Relaxed structures: Al0.3125Ga0.6875N/Al0.125Ga0.875N on ZnO(0001)

Each layer is strained to the substrate's lattice, and an alloy is one quasirandom cell.

A superlattice of the two layers (Al13Ga35N48), relaxed in r2SCAN:
96
Lattice="6.456 0 0 -3.228 5.5911 0 0 0 30.5367" pbc="T T T"
N 0.002 3.722 0.639
N 1.576 0.913 0.676
N 4.881 0.91 0.668
N 3.226 3.766 0.684
Al -0.003 1.867 1.23
Ga 3.231 1.858 1.243
Al -1.606 4.655 1.22
Al 1.607 4.659 1.229
N -0.038 1.845 3.128
N -1.608 4.658 3.115
N 1.608 4.701 3.133
N 3.263 1.839 3.197
Ga 0 3.723 3.747
Ga 3.227 3.735 3.742
Ga 1.604 0.929 3.752
Al 4.851 0.929 3.751
N 1.576 0.95 5.716
N 4.883 0.95 5.661
N 0.001 3.685 5.71
N 3.228 3.73 5.696
Al -0.005 1.861 6.291
Ga 3.234 1.859 6.289
Ga -1.611 4.658 6.303
Ga 1.612 4.665 6.293
N -0.003 1.865 8.196
N 3.23 1.862 8.256
N -1.612 4.657 8.261
N 1.611 4.66 8.251
Ga 1.605 0.936 8.855
Ga 4.85 0.933 8.856
Ga 0.002 3.719 8.865
Ga 3.226 3.729 8.866
N 1.574 0.916 10.823
N 4.88 0.913 10.818
N 0.002 3.724 10.843
N 3.224 3.768 10.832
Al -0.004 1.863 11.393
Ga 3.23 1.861 11.395
Al -1.613 4.661 11.381
Al 1.611 4.664 11.392
N -0.039 1.843 13.289
N -1.612 4.663 13.275
N 1.61 4.706 13.294
N 3.262 1.842 13.354
Ga 1.602 0.931 13.916
Al 4.851 0.931 13.913
Ga -0.001 3.725 13.902
Ga 3.226 3.738 13.903
N 4.884 0.952 15.823
N 1.574 0.951 15.878
N 0 3.687 15.864
N 3.228 3.736 15.857
Ga 3.235 1.861 16.44
Al -0.006 1.866 16.456
Ga -1.609 4.659 16.466
Ga 1.609 4.667 16.457
N -0.003 1.907 18.366
N 3.231 1.864 18.398
N -1.578 4.64 18.427
N 1.577 4.643 18.422
Ga 1.608 0.938 18.997
Ga 4.848 0.937 19.004
Al 0 3.722 18.998
Ga 3.227 3.73 19.008
N 0.001 3.724 20.905
N 1.613 0.934 20.959
N 4.844 0.934 20.963
N 3.228 3.727 20.969
Ga 0.001 1.87 21.565
Ga 3.228 1.862 21.574
Ga -1.606 4.657 21.561
Ga 1.606 4.657 21.563
N 0.001 1.865 23.524
N 3.228 1.86 23.54
N -1.609 4.66 23.528
N 1.609 4.659 23.53
Ga 1.61 0.932 24.15
Ga 4.847 0.932 24.149
Ga 0 3.724 24.148
Ga 3.229 3.729 24.136
N 1.576 0.95 26.12
N 4.881 0.95 26.12
N 0 3.684 26.11
N 3.229 3.73 26.098
Al 0 1.867 26.71
Ga 3.228 1.862 26.702
Ga -1.609 4.656 26.711
Ga 1.609 4.656 26.708
N 0.001 1.909 28.617
N 3.228 1.863 28.659
N -1.575 4.636 28.676
N 1.576 4.635 28.671
Ga 4.852 0.932 29.249
Ga 1.605 0.933 29.253
Al 0.002 3.719 29.258
Ga 3.227 3.73 29.262

A superlattice of the two layers (Al10Ga38N48), relaxed in r2SCAN:
96
Lattice="6.456 0 0 -3.228 5.5911 0 0 0 30.5367" pbc="T T T"
N -0.037 1.844 0.646
N -1.608 4.659 0.63
N 3.264 1.838 0.658
N 1.608 4.7 0.651
Ga 1.611 0.933 1.242
Al 4.845 0.932 1.242
Ga 0.001 3.723 1.246
Ga 3.227 3.727 1.229
N 4.879 0.952 3.148
N 1.579 0.952 3.204
N 0 3.685 3.203
N 3.229 3.727 3.182
Al -0.005 1.86 3.775
Ga 3.234 1.859 3.78
Ga -1.612 4.658 3.788
Ga 1.613 4.665 3.776
N -0.003 1.863 5.677
N 3.23 1.861 5.741
N -1.612 4.657 5.743
N 1.612 4.659 5.732
Ga 1.604 0.935 6.335
Ga 4.851 0.932 6.337
Ga 0.002 3.718 6.342
Ga 3.226 3.729 6.346
N 1.575 0.915 8.298
N 4.881 0.911 8.292
N 0.003 3.723 8.315
N 3.225 3.767 8.306
Al -0.003 1.862 8.863
Ga 3.23 1.859 8.865
Al -1.612 4.659 8.851
Al 1.612 4.663 8.861
N -1.611 4.661 10.74
N -0.038 1.843 10.754
N 3.263 1.841 10.819
N 1.61 4.704 10.759
Ga 1.603 0.93 11.376
Al 4.851 0.93 11.374
Ga 0 3.724 11.363
Ga 3.226 3.737 11.364
N 1.574 0.951 13.334
N 4.885 0.951 13.278
N 0.001 3.686 13.32
N 3.228 3.735 13.313
Al -0.005 1.865 13.907
Ga 3.235 1.861 13.891
Ga -1.609 4.659 13.917
Ga 1.61 4.666 13.909
N -0.003 1.907 15.81
N 3.231 1.864 15.843
N -1.577 4.64 15.872
N 1.578 4.643 15.867
Ga 1.609 0.937 16.437
Ga 4.849 0.936 16.445
Al 0.001 3.722 16.439
Ga 3.228 3.729 16.451
N 0.002 3.724 18.34
N 1.613 0.935 18.394
N 4.845 0.934 18.399
N 3.228 3.728 18.405
Ga 0.001 1.871 18.997
Ga 3.228 1.862 19.007
Ga -1.605 4.658 18.993
Ga 1.607 4.657 18.996
N 0.001 1.867 20.95
N 3.228 1.861 20.966
N -1.608 4.66 20.955
N 1.61 4.66 20.957
Ga 1.61 0.932 21.571
Ga 4.847 0.933 21.57
Ga 0 3.725 21.572
Ga 3.229 3.73 21.56
N 1.575 0.951 23.535
N 4.881 0.951 23.535
N 0 3.685 23.529
N 3.229 3.731 23.514
Al 0 1.867 24.125
Ga 3.228 1.863 24.113
Ga -1.61 4.658 24.126
Ga 1.61 4.658 24.123
N 0 1.907 26.028
N 3.228 1.864 26.063
N -1.578 4.639 26.087
N 1.578 4.638 26.082
Ga 1.607 0.936 26.66
Ga 4.848 0.934 26.656
Al 0.001 3.72 26.659
Ga 3.226 3.728 26.67
N 1.611 0.936 28.618
N 4.843 0.933 28.61
N 0.001 3.722 28.563
N 3.224 3.725 28.627
Ga -0.004 1.868 29.221
Ga 3.23 1.859 29.23
Ga -1.607 4.656 29.209
Ga 1.605 4.66 29.22
